Relaxed structures from a DFT study of the reaction F* + H* → HF(g) (recombinative desorption) at two bonded surface atoms (Si-F and Si-H) on otherwise H-covered Si(110)

They can include metastable forms and reference structures, such as a clean host or a free molecule. Learned potentials proposed many of the starting structures, and made any amorphous part.

A slab (FH23Si60), relaxed in r2SCAN+rVV10 with the first 24 atoms held:
84
Lattice="11.5311 0 0 0 10.8716 0 0 0 25" pbc="T T F"
H 0 0.499 6
H 3.844 0.499 6
H 7.687 0.499 6
H 1.922 3.578 6
H 5.766 3.578 6
H 9.609 3.578 6
H 0 5.934 6
H 3.844 5.934 6
H 7.687 5.934 6
H 1.922 9.014 6
H 5.766 9.014 6
H 9.609 9.014 6
Si 0 1.359 7.217
Si 3.844 1.359 7.217
Si 7.687 1.359 7.217
Si 1.922 2.718 7.217
Si 5.766 2.718 7.217
Si 9.609 2.718 7.217
Si 0 6.795 7.217
Si 3.844 6.795 7.217
Si 7.687 6.795 7.217
Si 1.922 8.154 7.217
Si 5.766 8.154 7.217
Si 9.609 8.154 7.217
Si 0 -0.001 9.13
Si 1.922 4.078 9.13
Si 5.765 4.079 9.128
Si 9.609 4.078 9.13
Si 0 5.436 9.13
Si 3.843 5.436 9.13
Si 7.688 5.436 9.13
Si 1.921 9.513 9.13
Si 5.765 9.513 9.13
Si 9.61 9.513 9.13
Si 3.843 10.87 9.129
Si 7.687 10.87 9.129
Si -0.001 1.359 11.048
Si 3.842 1.359 11.046
Si 7.688 1.359 11.046
Si 1.921 2.718 11.049
Si 5.765 2.713 11.041
Si 9.609 2.718 11.049
Si -0.001 6.795 11.049
Si 3.842 6.795 11.05
Si 7.687 6.795 11.049
Si 1.921 8.154 11.049
Si 5.765 8.153 11.049
Si 9.609 8.154 11.049
Si -0.001 0.002 12.969
Si 3.846 -0.001 12.964
Si 7.684 -0.001 12.964
Si 1.921 4.076 12.969
Si 5.765 4.079 12.956
Si 9.608 4.076 12.969
Si -0.001 5.436 12.97
Si 3.841 5.437 12.97
Si 7.688 5.437 12.97
Si 1.92 9.514 12.968
Si 5.765 9.509 12.972
Si 9.609 9.513 12.969
Si -0.001 1.367 14.881
Si 3.837 1.363 14.881
Si 7.692 1.363 14.881
Si 1.919 2.711 14.882
Si 5.764 2.699 14.858
Si 9.61 2.712 14.882
Si -0.001 6.806 14.879
Si 3.842 6.801 14.884
Si 7.687 6.8 14.884
Si 1.923 8.146 14.878
Si 5.765 8.142 14.883
Si 9.607 8.146 14.879
H -0.001 0.492 16.092
H 3.845 0.486 16.092
H 7.685 0.486 16.092
H 1.919 3.584 16.094
H 9.61 3.585 16.094
H 0 5.932 16.092
H 3.837 5.925 16.094
H 7.692 5.924 16.094
H 1.92 9.022 16.09
H 5.765 9.02 16.093
H 9.609 9.022 16.09
F 5.764 3.658 16.164
